Relaxed structures: amorphous SiO2/HfO2 with an oxide layer of 50% Bi and 50% Ta

Each slab has the added oxide between SiO2 below and HfO2 above. Learned potentials melted, quenched and relaxed it. DFT then relaxed only its middle, for up to 12 steps.

A slab (Bi4Hf24O112Si24Ta4), relaxed in r2SCAN:
168
Lattice="10.5 0 0 0 10.5 0 0 0 30" pbc="T T F"
O 2.996 5.014 5.099
O 5.246 6.572 5.44
O 5.366 3.873 5.5
Si 4.455 5.193 5.802
O 7.318 8.254 6.035
O 0.257 4.085 6.064
O 7.016 1.911 6.239
Si 1.819 4.564 6.167
O 10.146 8.079 6.389
Si 5.887 7.631 6.525
O 3.101 0.407 6.62
O 2.465 3.141 6.688
Si 5.922 2.995 6.76
O 1.563 6.036 6.83
O 4.772 8.794 6.778
Si 8.675 8.676 6.872
O 8.685 10.321 6.921
O 2.119 8.527 7.207
Si 8.118 1.306 7.273
Si 0.922 7.451 7.269
Si 3.167 1.871 7.368
O 9.255 2.443 7.384
Si 3.418 9.474 7.354
O 4.739 2.2 7.516
Si 10.026 3.853 7.517
O 4.248 5.209 7.46
O 6.521 4.073 7.851
O 9.201 5.213 7.918
O 6.17 6.789 7.898
O 8.483 7.932 8.298
Si 5.619 5.339 8.37
O 7.323 1.287 8.688
O 0.644 3.569 8.671
O 2.486 1.594 8.824
Si 9.276 6.598 8.816
O 0.328 7.123 8.763
O 3.622 9.763 8.956
Si 1.438 2.525 9.627
O 5.45 5.464 9.966
O 4.995 1.024 10.177
Si 6.605 1.278 10.16
O 8.861 6.304 10.323
Si 4.092 10.198 10.412
O 0.485 1.533 10.487
O 2.259 3.478 10.649
O 6.86 2.672 10.95
O 7.144 0.062 11.04
O 2.661 10.333 11.155
O 4.893 9.149 11.379
Si 5.607 5.946 11.51
O 8.759 8.742 11.565
Si 8.502 7.154 11.655
O 6.935 6.803 11.867
O 1.093 8.114 11.922
Si 0.218 1.325 12.086
Si 1.844 3.944 12.126
O 1.158 5.399 12.121
O 4.339 6.767 12.084
O 9.181 0.916 12.195
Si 8.175 10.132 12.194
Si 1.924 9.47 12.311
Si 6.825 3.34 12.425
O 5.673 4.56 12.361
O 0.75 2.792 12.686
Si 4.488 8.289 12.715
O 8.229 3.926 12.838
O 9.525 6.671 12.822
Si 0.662 6.798 12.8
O 0.967 0.129 12.897
O 3.14 3.94 13.051
O 3.084 8.897 13.284
O 6.013 2.564 13.627
O 7.608 9.866 13.669
O 5.413 8.225 14.005
Ta 4.598 3.825 14.292
O 1.163 6.901 14.315
Bi 9.738 3.903 14.367
O 9.327 1.946 14.785
O 5.706 5.035 15.129
Hf 6.888 8.804 15.226
O 4.035 2.392 15.359
O 3.048 4.711 15.612
O 7.698 7.065 15.74
Bi 7.614 1.944 16.013
Bi 2.301 6.794 16.049
O 8.461 3.993 16.168
O 1.758 1.181 16.358
O 0.716 3.569 16.419
O 8.45 9.46 16.394
Ta 2.541 2.986 16.496
Hf 6.871 5.335 16.82
O 0.459 6.259 16.924
O 5.962 9.481 16.943
Hf 9.379 7.682 17.031
O 0.564 8.924 17.031
O 3.146 9.351 16.976
O 6.356 3.439 17.475
Ta 1.622 10.335 17.597
Hf 10.082 4.547 17.778
O 8.383 1.212 17.933
O 8.58 5.924 17.873
O 5.563 6.162 18.022
O 3.286 3.017 18.118
Hf 7.616 9.817 18.306
Hf 4.516 9.549 18.442
O 8.87 8.405 18.729
O 2.963 0.241 19.041
O 0.351 0.757 18.986
O 5.655 0.78 19.084
O 8.949 3.42 19.129
O 0.926 4.353 19.141
Bi 5.283 3.118 19.295
O 3.799 7.859 19.278
O 6.262 8.811 19.553
Ta 9.31 1.556 19.679
Hf 5.677 6.872 19.868
O 8.176 0.129 20.256
O 6.861 5.355 20.35
O 7.051 2.426 20.765
Hf 8.216 4.157 20.982
Hf 6.166 0.538 21.067
Hf 2.722 0.682 21.063
O 1.864 2.406 21.111
Hf 1.08 4.266 21.077
O 1.852 6.042 21.1
Hf 2.81 7.685 21.06
O 1.774 9.397 21.181
O 4.57 1.833 21.331
O 9.733 2.478 21.361
O 9.782 5.332 21.395
O 4.51 6.359 21.37
O 4.555 9.659 21.429
O 3.114 0.631 23.09
O 8.365 0.632 23.08
O 3.115 4.11 23.089
O 8.366 4.109 23.081
O 3.128 7.62 23.085
O 8.379 7.62 23.076
O 0.395 0.622 23.286
O 5.643 0.622 23.285
O 0.396 4.115 23.287
O 5.644 4.115 23.285
O 0.406 7.618 23.277
O 5.654 7.619 23.273
Hf 4.527 2.369 23.576
Hf 9.779 2.368 23.57
Hf 4.539 5.868 23.567
Hf 9.792 5.867 23.563
Hf 4.539 9.37 23.569
Hf 9.791 9.369 23.561
Hf 1.869 0.62 24.677
Hf 7.122 0.621 24.669
Hf 1.871 4.115 24.676
Hf 7.122 4.115 24.669
Hf 1.877 7.617 24.67
Hf 7.129 7.618 24.661
O 8.416 2.37 25.049
O 3.173 5.867 25.04
O 8.424 5.867 25.032
O 3.173 9.371 25.041
O 8.424 9.372 25.03
O 0.721 2.368 25.099
O 3.165 2.371 25.058
O 5.974 2.37 25.098
O 0.732 5.871 25.094
O 5.984 5.873 25.09
O 0.731 9.365 25.093
O 5.985 9.366 25.091

A slab (Bi4Hf24O112Si24Ta4), relaxed in r2SCAN:
168
Lattice="10.5 0 0 0 10.5 0 0 0 30" pbc="T T F"
O 10.183 8.895 5.283
O 0.717 1.18 5.506
O 10.373 3.712 5.632
O 9.416 6.224 5.554
O 7.665 4.291 5.904
O 4.187 0.811 6.001
O 5.076 3.48 6.046
Si 9.2 7.764 6.049
Si 0.645 10.102 5.978
O 7.568 8.087 6.103
O 2.205 9.547 6.134
O 2.51 2.918 6.183
Si 9.216 4.729 6.208
Si 0.905 2.618 6.309
O 4.89 8.663 6.456
Si 3.995 2.358 6.575
O 5.842 6.102 6.613
Si 6.223 4.49 6.652
Si 3.746 9.859 6.675
Si 6.169 7.696 6.912
O 10.27 10.38 7.311
O 9.73 7.758 7.584
O 9.373 4.705 7.838
O 0.59 2.769 7.929
O 4.166 2.169 8.195
O 6.368 3.982 8.18
Si 9.988 9.17 8.325
O 3.679 10.112 8.295
O 6.127 0.39 8.476
O 6.428 7.874 8.535
Si 10.389 3.931 8.851
O 0.977 9.071 8.945
Si 4.596 0.791 8.957
O 8.571 9.499 9.002
O 0.879 4.969 9.559
Si 7.265 10.311 9.581
Si 6.099 4.45 9.731
O 9.534 3.135 10.014
Si 7.023 7.525 9.961
O 6.423 6.013 10.066
O 4.528 4.278 10.187
Si 1.566 8.805 10.435
O 4.516 0.922 10.546
O 7.837 1.052 10.454
O 8.547 7.292 10.508
O 6.65 9.069 10.584
O 7.031 3.541 10.706
O 3.134 8.857 10.734
O 1.095 7.303 10.84
Si 8.309 2.548 10.923
Si 0.985 5.723 10.984
O 0.772 9.934 11.307
Si 3.9 4.656 11.635
O 2.32 5.085 11.674
O 10.073 5.553 11.832
Si 8.909 6.71 11.977
Bi 4.398 9.933 12.025
O 4.783 5.915 12.183
O 8.671 2.494 12.52
O 7.493 6.154 12.582
O 4.114 3.486 12.726
Si 1.157 10.398 12.803
O 2.697 0.38 12.946
O 9.371 7.837 13.027
O 0.311 1.187 13.246
Si 6.007 5.994 13.229
O 1.068 9.041 13.716
Si 9.469 1.893 13.859
O 4.919 1.134 14.119
O 5.651 7.292 14.121
O 6.139 4.667 14.155
Si 10.449 7.991 14.259
Ta 5.003 2.999 14.388
O 3.721 8.939 14.63
O 8.715 0.798 14.736
O 0.311 6.448 14.672
O 9.884 3.162 14.869
Bi 1.845 4.806 14.927
Bi 8.591 5.305 15.148
O 3.353 6.266 15.098
Si 4.323 7.527 15.073
Bi 3.308 0.368 15.389
O 3.597 3.241 15.477
O 9.884 8.688 15.561
O 6.378 2.636 15.785
O 7.789 7.012 16.21
O 0.614 1.125 16.456
O 7.461 9.837 16.502
Hf 9.591 10.346 16.524
O 4.971 7.724 16.571
O 4.93 0.303 16.879
Ta 6.727 1.192 16.881
O 1.132 4.486 16.893
O 8.665 4.482 17.002
Hf 10.206 2.941 17.061
Ta 6.679 8.144 17.144
O 8.545 1.624 17.259
O 10.236 9.558 18.351
O 6.232 1.61 18.658
O 6.769 6.883 18.662
O 6.276 9.319 18.679
O 2.979 9.404 18.717
O 0.051 1.783 18.822
O 3.07 6.605 18.824
O 10.072 6.611 18.814
O 2.997 1.388 18.875
O 3.1 4.147 18.884
O 10.07 4.078 18.901
O 6.512 4.332 18.9
Hf 8.37 5.34 19.046
Hf 1.303 0.106 19.128
Hf 4.641 0.082 19.114
Hf 1.349 5.328 19.107
Hf 4.735 5.278 19.281
Hf 6.598 2.775 20.346
Hf 3.01 8.004 20.289
Hf 9.979 8.064 20.251
Hf 3.03 2.734 20.364
Ta 10.008 2.703 20.409
Hf 6.635 8.142 20.395
O 8.374 3.927 20.547
O 1.226 9.134 20.526
O 8.333 9.108 20.456
O 1.254 3.857 20.605
O 4.738 9.143 20.596
O 4.812 3.859 20.69
O 8.267 6.581 20.747
O 4.845 1.35 20.768
O 8.439 1.528 20.77
O 1.351 6.583 20.756
O 4.873 6.603 20.758
O 1.25 1.334 20.852
O 3.074 2.51 22.45
O 6.574 2.507 22.45
O 3.073 7.759 22.448
O 6.577 7.756 22.446
O 10.085 7.761 22.449
O 10.08 2.512 22.451
O 3.071 5.232 22.646
O 6.573 5.229 22.643
O 10.074 5.232 22.643
O 3.075 10.482 22.649
O 6.574 10.479 22.643
O 10.076 10.482 22.648
Hf 1.325 1.097 22.936
Hf 4.824 1.096 22.934
Hf 8.324 1.094 22.935
Hf 1.323 6.349 22.932
Hf 4.822 6.344 22.928
Hf 8.323 6.344 22.93
Hf 3.07 3.759 24.035
Hf 6.571 3.758 24.035
Hf 10.074 3.761 24.035
Hf 3.075 9.008 24.035
Hf 6.574 9.006 24.033
Hf 10.077 9.01 24.037
O 1.324 2.467 24.408
O 4.822 2.462 24.408
O 8.32 2.463 24.406
O 1.324 7.715 24.409
O 4.825 7.711 24.401
O 8.325 7.713 24.402
O 1.32 4.91 24.461
O 4.822 4.904 24.456
O 8.322 4.905 24.457
O 1.326 10.158 24.465
O 4.826 10.152 24.46
O 8.323 10.154 24.46

A slab (Bi4Hf24O112Si24Ta4), relaxed in r2SCAN:
168
Lattice="10.5 0 0 0 10.5 0 0 0 30" pbc="T T F"
O 1.71 0.561 5.326
O 2.025 3.406 5.453
O 2.77 6.049 5.716
O 9.518 6.581 5.706
O 8.828 3.955 5.764
O 4.935 7.755 5.829
O 2.35 8.626 5.834
O 10.242 9.147 5.8
Si 1.447 2 6.047
O 10.325 1.927 6.17
Si 1.227 9.735 6.169
O 7.623 1.511 6.274
Si 3.375 7.465 6.284
Si 2.111 4.739 6.429
O 7.717 8.217 6.38
Si 8.882 2.516 6.541
Si 9.522 5.212 6.548
Si 9.323 7.994 6.488
Si 6.15 8.318 6.8
O 0.576 4.932 6.928
O 5.924 9.937 6.893
Si 6.875 0.625 7.441
O 2.175 1.933 7.504
O 3.033 4.495 7.725
O 1.116 10.161 7.759
O 8.635 5.38 7.916
O 3.365 7.484 7.909
O 9.944 7.774 7.994
O 8.842 2.826 8.139
O 5.944 7.46 8.18
O 8.086 10.448 8.286
O 5.98 1.523 8.433
Si 1.67 0.915 8.656
Si 8.258 4.146 8.891
Si 4.543 7.228 8.999
O 6.67 3.954 9.114
Si 3.39 4.427 9.288
Si 10.273 8.029 9.548
Si 5.803 2.658 9.562
O 4.277 3.119 9.601
O 2.791 0.322 9.65
O 0.768 1.877 9.653
O 4.248 5.765 9.651
Si 8.466 10.282 9.848
O 9.897 9.565 9.905
O 1.296 7.846 10.12
O 2.067 4.186 10.202
O 4.571 8.332 10.153
O 8.92 4.298 10.326
O 9.359 7.075 10.502
O 8.591 1.214 10.594
O 7.372 9.41 10.674
Si 1.343 2.867 10.841
O 6.208 2.118 11.044
Si 2.687 0.403 11.282
O 2.377 1.934 11.698
Si 1.593 8.258 11.694
Si 4.401 8.723 11.706
Si 7.578 1.656 11.784
O 1.523 9.884 11.806
O 4.085 10.315 11.829
O 0.247 3.423 11.889
Si 9.258 4.056 11.872
Si 9.437 7.051 12.132
O 3.094 7.854 12.187
Si 7.215 9.211 12.318
O 8.251 2.941 12.53
O 5.775 8.489 12.509
O 9.174 5.509 12.613
O 0.439 7.53 12.575
O 8.397 8.153 12.73
O 7.397 0.332 12.758
O 1.029 1.234 14.802
O 7.055 9.241 14.807
O 6.27 3.891 15.008
O 3.381 9.783 15.097
Bi 8.647 10.442 15.304
O 3.769 2.271 15.405
Bi 4.225 4.334 15.351
Ta 2.459 0.93 15.824
O 4.576 7.104 15.876
O 9.502 6.863 16.12
O 7.716 1.676 16.21
O 1.873 7.376 16.319
Bi 6.73 7.934 16.459
Ta 3.478 8.509 16.483
Bi 0.069 2.985 16.595
Ta 6.948 3.3 16.684
O 8.422 4.333 17.086
O 1.16 4.781 17.101
O 8.459 9.459 17.128
O 2.02 9.926 17.126
O 5.157 4.132 17.228
Ta 0.378 6.672 17.188
O 5.175 9.357 17.169
O 1.733 2.008 17.298
O 0.214 8.101 18.564
O 6.85 3.044 18.744
O 3.353 8.32 18.688
O 10.249 3.104 18.795
O 6.838 8.31 18.919
O 10.311 0.241 19.025
O 6.827 0.354 19.04
O 3.32 5.64 18.999
O 10.245 5.685 18.961
O 3.432 0.351 19.125
O 3.35 3.178 19.062
O 6.827 5.582 19.079
Hf 1.65 9.696 19.135
Hf 8.499 9.668 19.144
Hf 1.682 4.298 19.237
Hf 5.115 9.614 19.25
Hf 5.024 4.372 19.303
Hf 8.545 4.388 19.289
Hf 6.836 1.743 20.51
Hf 10.316 1.704 20.469
Hf 3.349 1.766 20.526
Hf 3.342 7.047 20.451
Hf 6.856 7.006 20.492
Hf 10.415 7.052 20.501
O 8.729 8.173 20.532
O 1.496 2.898 20.687
O 5.168 2.93 20.729
O 8.567 2.928 20.685
O 1.632 8.212 20.663
O 5.054 8.171 20.685
O 1.58 0.413 20.906
O 8.574 0.402 20.932
O 1.567 5.621 20.883
O 5.074 5.674 20.947
O 8.618 5.658 20.945
O 5.14 0.409 20.977
O 3.344 1.548 22.615
O 6.844 1.555 22.62
O 10.338 1.552 22.609
O 3.353 6.796 22.61
O 6.859 6.803 22.614
O 10.343 6.798 22.605
O 3.349 4.269 22.811
O 6.848 4.275 22.817
O 10.348 4.269 22.807
O 3.351 9.521 22.802
O 6.849 9.525 22.809
O 10.346 9.524 22.799
Hf 1.597 0.136 23.088
Hf 5.099 0.139 23.101
Hf 8.597 0.143 23.094
Hf 1.598 5.382 23.092
Hf 5.099 5.387 23.099
Hf 8.601 5.391 23.096
Hf 3.345 2.798 24.203
Hf 6.846 2.805 24.207
Hf 10.345 2.799 24.198
Hf 3.351 8.05 24.193
Hf 6.854 8.053 24.199
Hf 10.349 8.052 24.189
O 1.59 1.502 24.563
O 5.092 1.505 24.576
O 8.597 1.51 24.572
O 1.596 3.946 24.626
O 5.093 3.948 24.631
O 8.598 3.953 24.628
O 1.599 6.755 24.558
O 5.104 6.755 24.569
O 8.609 6.759 24.571
O 1.6 9.196 24.613
O 5.099 9.196 24.623
O 8.602 9.203 24.621

A slab (Bi4Hf24O112Si24Ta4), relaxed in r2SCAN:
168
Lattice="10.5 0 0 0 10.5 0 0 0 30" pbc="T T F"
O 8.546 9.016 5.268
O 9.991 1.163 5.465
O 8.214 6.169 5.498
O 1.482 3.083 5.893
O 9.409 3.753 5.911
Si 7.879 7.685 6.032
Si 9.007 10.452 6.02
O 6.736 4.058 6.094
O 7.59 0.715 6.236
O 2.165 5.665 6.177
O 6.249 7.796 6.187
Si 10.462 2.546 6.254
Si 8.198 4.75 6.341
O 4.088 3.887 6.514
O 3.49 7.952 6.48
Si 2.477 4.132 6.661
O 5.176 10.099 6.703
Si 4.969 8.501 6.925
Si 5.566 3.624 7.142
Si 2.273 7.023 7.075
O 0.841 7.789 7.124
Si 6.334 0.602 7.255
O 9.816 9.944 7.345
O 5.664 2.043 7.455
O 8.616 7.689 7.469
O 10.492 2.224 7.837
Si 10.016 8.405 7.846
O 8.33 4.993 7.957
O 2.137 4.033 8.246
O 5.89 4.426 8.541
O 4.992 8.235 8.514
O 6.987 0.029 8.62
O 2.608 6.528 8.6
Si 7.31 4.896 9.222
O 0.972 0.35 9.438
Si 0.079 1.682 9.361
Si 2.456 5.142 9.368
O 10.424 8.441 9.415
O 2.573 8.902 9.788
O 9.09 1.39 9.938
Si 4.17 8.698 9.852
Si 6.411 0.011 10.132
O 7.872 3.686 10.144
Si 1.054 9.391 10.133
O 4.851 10.116 10.242
O 3.741 4.797 10.336
O 7.322 6.079 10.339
O 0.752 2.724 10.419
O 6.529 1.517 10.672
O 1.459 5.341 10.668
Si 7.974 2.225 10.776
O 7.379 9.489 10.927
O 4.526 7.614 10.982
Si 2.738 4.927 11.642
O 0.746 9.436 11.714
Si 1.084 2.796 12.009
Si 7.271 6.007 11.979
O 8.344 2.172 12.339
O 2.523 3.494 12.306
O 5.716 5.781 12.425
Si 4.534 6.891 12.405
Si 7.556 9.127 12.487
O 1.233 1.325 12.63
O 7.594 7.489 12.593
O 3.162 6.072 12.682
O 10.493 3.645 12.825
O 8.109 4.915 12.851
O 8.941 9.616 13.112
O 6.322 9.848 13.266
Ta 0.144 10.416 13.31
O 4.648 7.946 13.596
Ta 8.862 3.339 13.789
Si 5.411 9.172 14.447
O 9.782 1.372 14.472
O 1.173 9.639 14.589
O 7.23 3.055 14.907
O 1.062 6.431 14.931
O 4.197 9.964 15.123
O 1.858 3.512 15.213
Bi 6.878 6.466 15.213
O 9.688 4.102 15.374
Bi 2.547 8.078 15.352
O 6.457 8.489 15.469
Bi 2.997 1.81 15.597
Ta 0.836 4.942 15.937
O 4.692 6.301 15.885
O 8.679 6.829 16.155
O 4.83 3.097 16.297
Si 6.502 3.112 16.342
Bi 9.839 0.989 16.722
O 9.578 9.495 16.773
O 6.676 4.587 17.082
O 2.498 5.08 17.118
Hf 4.492 5.019 17.247
O 1.516 8.369 17.19
O 1.715 1.435 17.268
O 7.054 1.917 17.3
Hf 9.792 7.633 17.472
O 0.265 5.753 17.659
O 5.297 6.128 18.736
O 8.666 0.575 18.913
O 8.348 6.8 18.931
O 3.268 3.623 19.025
O 3.31 10.465 19.04
O 0.717 3.375 19.069
O 8.44 3.569 19.142
Hf 1.77 5.166 19.118
Hf 2.014 8.833 19.084
Ta 7.309 1.9 19.25
O 2.861 6.963 19.177
Hf 1.897 1.711 19.401
O 5.957 3.392 19.413
Hf 7.044 5.21 19.375
O 0.2 7.953 19.452
O 0.777 10.449 19.473
O 5.968 0.937 20.105
O 5.483 8.588 20.447
Hf 9.636 0.174 20.636
Hf 9.842 3.592 20.625
O 0.303 5.422 20.573
Hf 4.415 6.941 20.551
Hf 9.422 7.019 20.642
Hf 4.401 3.668 20.686
Hf 4.481 10.252 20.654
O 0.411 1.843 20.951
O 3.279 1.821 21.023
O 5.674 5.346 21.001
O 8.324 1.851 21.082
O 3.047 5.198 21.06
O 8.296 5.267 21.102
O 2.942 8.763 21.084
O 8.688 8.881 21.128
O 4.26 0.038 22.753
O 9.512 0.04 22.762
O 4.259 3.542 22.755
O 9.509 3.543 22.762
O 4.261 7.04 22.754
O 9.512 7.039 22.761
O 1.732 0.045 22.953
O 6.984 0.047 22.953
O 1.731 3.545 22.95
O 6.984 3.546 22.953
O 1.734 7.044 22.952
O 6.985 7.046 22.955
Hf 2.847 1.796 23.238
Hf 8.099 1.796 23.245
Hf 2.848 5.295 23.238
Hf 8.099 5.295 23.247
Hf 2.849 8.794 23.239
Hf 8.1 8.796 23.246
Hf 0.264 0.044 24.345
Hf 5.511 0.044 24.339
Hf 0.264 3.544 24.344
Hf 5.512 3.544 24.339
Hf 0.264 7.044 24.344
Hf 5.512 7.045 24.34
O 4.217 1.793 24.709
O 9.468 1.796 24.718
O 4.219 5.296 24.71
O 9.469 5.296 24.72
O 4.218 8.792 24.711
O 9.47 8.792 24.719
O 1.41 1.796 24.766
O 6.658 1.795 24.767
O 1.412 5.294 24.765
O 6.659 5.294 24.767
O 1.411 8.796 24.765
O 6.658 8.797 24.766

A slab (Bi4Hf24O112Si24Ta4), relaxed in r2SCAN:
168
Lattice="10.5 0 0 0 10.5 0 0 0 30" pbc="T T F"
O 1.194 2.421 5.306
O 9.444 0.815 5.665
O 3.773 2.955 5.731
O 1.853 4.984 5.688
O 1.628 7.661 5.783
O 5.391 8.342 5.939
Si 2.246 3.444 6.023
O 3.962 6.274 6.01
O 7.312 9.922 5.964
O 5.031 0.62 6.08
Si 0.433 1.247 6.127
O 1.341 10.381 6.084
O 9.752 8.802 6.254
Si 2.404 6.354 6.378
O 6.418 5.698 6.51
Si 0.856 8.887 6.522
Si 8.786 10.09 6.517
Si 4.861 2.137 6.638
O 6.269 3.005 6.65
Si 5.823 9.786 6.553
Si 5.295 6.881 6.653
Si 6.443 4.4 7.503
O 0.125 1.775 7.631
O 2.088 3.343 7.622
O 2.34 6.485 8.007
O 1.108 8.76 8.119
O 8.699 10.322 8.132
O 4.353 1.982 8.189
O 5.719 9.681 8.182
O 5.27 7.155 8.255
O 5.158 4.375 8.498
O 7.704 4.504 8.534
Si 0.986 2.712 8.611
Si 1.553 7.498 9.021
Si 5.941 8.342 9.111
Si 4.326 3.196 9.292
O 0.121 3.906 9.258
O 7.575 8.369 9.407
Si 8.381 9.796 9.609
O 0.356 6.568 9.661
O 1.607 2.037 9.949
O 3.223 4.084 10.054
Si 7.448 4.944 10.131
O 2.587 7.71 10.225
Si 10.474 5.131 10.261
O 5.166 2.413 10.44
O 6.306 6.002 10.406
O 7.357 0.214 10.49
O 5.157 8.465 10.515
O 9.782 9.928 10.462
O 8.926 5.37 10.687
Bi 4.063 6.118 10.832
O 7.18 3.737 11.285
Si 1.264 2.765 11.393
O 0.776 4.38 11.526
Si 10.143 0.251 11.845
O 10.438 1.875 11.818
Si 5.894 2.843 11.785
Si 7.232 0.21 12.118
Si 5.037 8.677 12.148
O 3.695 9.574 12.353
O 1.018 10.109 12.394
O 6.407 1.527 12.534
O 2.457 2.549 12.463
O 6.371 9.45 12.647
O 8.752 0.156 12.712
O 4.856 3.756 12.686
O 4.865 7.222 12.809
Si 2.324 9.586 13.189
Bi 8.72 4.471 13.291
Si 3.462 3.357 13.47
O 1.958 8.149 13.844
O 2.665 4.695 13.978
O 7.57 6.061 14.057
O 7.413 3.15 14.222
O 2.612 10.484 14.509
O 3.896 2.43 14.721
O 0.298 6.525 14.872
Bi 5.771 6.097 15
O 10.291 9.271 14.977
Si 0.895 8.041 15.067
O 9.73 4.199 15.303
Ta 1.149 4.612 15.254
O 1.431 2.783 15.388
Ta 2.673 1.336 15.777
O 8.966 1.291 15.861
Ta 7.635 2.727 16.057
O 6.511 7.661 16.197
Bi 8.896 6.344 16.422
O 6.32 1.587 16.472
O 6.837 4.609 16.472
O 1.416 8.166 16.59
Ta 9.759 10.255 16.558
O 0.966 0.687 16.688
O 1.724 5.085 16.874
O 8.99 8.418 17.029
O 3.418 0.893 17.364
O 8.062 10.384 17.931
Hf 7.056 8.493 17.956
O 7.952 2.92 18.088
O 5.032 6.056 18.291
O 10.289 6.288 18.363
O 7.651 6.497 18.391
O 2.527 2.98 18.488
O 5.61 9.878 18.49
O 10.47 10.011 18.458
Hf 6.526 1.26 18.585
O 0.113 2.935 18.575
O 5.373 2.969 18.55
Hf 6.481 4.707 18.599
Hf 1.098 8.105 18.554
Hf 1.494 1.178 18.782
Hf 1.379 4.643 18.904
O 2.309 6.664 19.096
O 2.432 9.483 19.087
Hf 9.18 2.976 19.933
O 7.96 8.411 19.882
Hf 3.944 2.914 19.986
O 8.013 4.665 20.04
Hf 4.058 6.303 19.992
Hf 9.03 6.495 19.983
Hf 4.149 9.981 19.961
Hf 9.135 10.065 20.017
O 7.991 1.257 20.101
O 2.869 1.178 20.241
O 2.823 4.606 20.324
O 0.087 1.137 20.44
O 5.354 1.172 20.387
O 4.908 8.137 20.436
O 10.487 8.146 20.377
O 0.008 4.732 20.461
O 5.361 4.693 20.461
O 4.12 2.928 22.104
O 9.37 2.93 22.102
O 4.118 6.431 22.102
O 9.368 6.431 22.101
O 4.118 9.929 22.101
O 9.369 9.932 22.101
O 1.397 2.922 22.298
O 6.647 2.924 22.299
O 1.397 6.421 22.298
O 6.647 6.422 22.3
O 1.397 9.923 22.298
O 6.647 9.923 22.297
Hf 0.284 1.173 22.587
Hf 5.534 1.172 22.586
Hf 0.284 4.673 22.586
Hf 5.534 4.674 22.587
Hf 0.285 8.173 22.584
Hf 5.534 8.173 22.586
Hf 2.87 2.922 23.688
Hf 8.121 2.923 23.688
Hf 2.869 6.422 23.687
Hf 8.121 6.423 23.686
Hf 2.87 9.921 23.686
Hf 8.12 9.922 23.687
O 1.725 1.172 24.112
O 4.166 1.174 24.058
O 6.975 1.173 24.111
O 9.416 1.177 24.06
O 1.724 4.671 24.113
O 4.165 4.677 24.059
O 6.975 4.673 24.115
O 9.416 4.678 24.056
O 1.725 8.171 24.11
O 4.165 8.177 24.059
O 6.976 8.172 24.112
O 9.416 8.178 24.057
